YHAt2 (P63/mmc)

The starting structure is a guess, made by putting other elements into another crystal's structure, with its cell estimated from like compounds, by learned potentials and a fit to DFT's volumes.

The geometry is from HSE06+D3 (VASP, 520 eV cutoff) under symmetry constraints. Values from r2SCAN+D3(BJ) (our DFT code) and the machine-learned potential PET-MAD-S 1.6+D3(BJ) follow a separate relaxation.

Computing times, on virtual CPUs of a shared Intel Xeon server
Method | k-points | One run
HSE06+D3 (VASP) | 4×4×1 | not given
r2SCAN+D3(BJ) (our DFT code) | 8×8×2 | 2.5 min on 1 CPU
r2SCAN+rVV10 (VASP) | 8×8×2 | not given
TASK (VASP) | 8×8×2 | not given
DSH (VASP) | 4×4×1 | not given
HSE06+BSE (VASP) | 7×7×2 | not given
PET-MAD-S 1.6+D3(BJ) | n/a | under 1 s on 1 CPU
One run is the wall time to compute the 8-atom cell from scratch, at fixed geometry with those k-points, plus any analysis of its bands, orbitals and charges, which differs between methods. One run of DSH (VASP) leaves out the run for its permittivity. Semilocal runs correct the energies, forces and stresses of HSE06+D3 (VASP) for a coarse k-mesh, and a single run's time leaves them out. The time of a method with +BSE in its name includes its semilocal bands and screening, but not the run whose gap it borrows.

Spin-orbit coupling splits the 6p bands of At by 2 eV or more, so the gaps, masses and densities of states of a method without it are rough. HSE06+D3 (VASP): In tests on layered crystals, this functional mostly had a layer's own lattice within 1%, but put the layers 2 to 3% too far apart. The HSE06+D3 k-mesh is coarse, which can put its gap about 0.05 eV off.

data_YHAt2
_symmetry_space_group_name_H-M 'P63/mmc'
_symmetry_Int_Tables_number 194
_cell_length_a 4.039
_cell_length_b 4.039
_cell_length_c 16.215
_cell_angle_alpha 90
_cell_angle_beta 90
_cell_angle_gamma 120
loop_
_atom_site_label
_atom_site_fract_x
_atom_site_fract_y
_atom_site_fract_z
H1 0.3333 0.6667 0.25
Y1 0 0 0.25
At1 0.6667 0.3333 0.1151

At 0 K, HSE06+D3 finds no imaginary vibration at the zone centre.

Property | HSE06+D3 | r2SCAN+D3(BJ) | PET-MAD-S 1.6+D3(BJ)
Band gap (eV) | 3.27 | 2.80 | n/a
Formation energy (eV/atom) | n/a | −1.399 | −1.277
Volume per atom (Å³) | 28.63 | 28.48 | 27.90
Bulk modulus (GPa) | n/a | n/a | 29
Harmonic-mean electron mass (m_e) | n/a | 0.632 | n/a

In HSE06+D3 the gap is indirect. Excitons were added by the Bethe-Salpeter equation (HSE06+BSE, in VASP), on r2SCAN bands moved rigidly to the gap of HSE06+D3. The equation's k-mesh and limited bands can put its refractive index 5% off, or 10% near the absorption edge. HSE06's gap is often 1 to 3 eV too narrow in a wide-gap crystal, and about 1 eV in a thin film, which puts the excitons too low by as much, and an index up to 15% too high. In HSE06+BSE, the mean refractive index at 589 nm is 2.76.